Relaxed crystal structures

MgSbO2Cl (P21/m), relaxed in r2SCAN:
{"group": "P2_1/m", "cell": {"a": 5.782, "b": 3.938, "c": 7.273, "beta": 98.41}, "sites": [["Mg", "2e", 0.1224, 0.25, 0.3894], ["Sb", "2e", 0.1951, 0.25, 0.8955], ["O", "2e", 0.0025, 0.25, 0.6418], ["O", "2e", 0.9645, 0.25, 0.1024], ["Cl", "2e", 0.5153, 0.25, 0.3181]]}
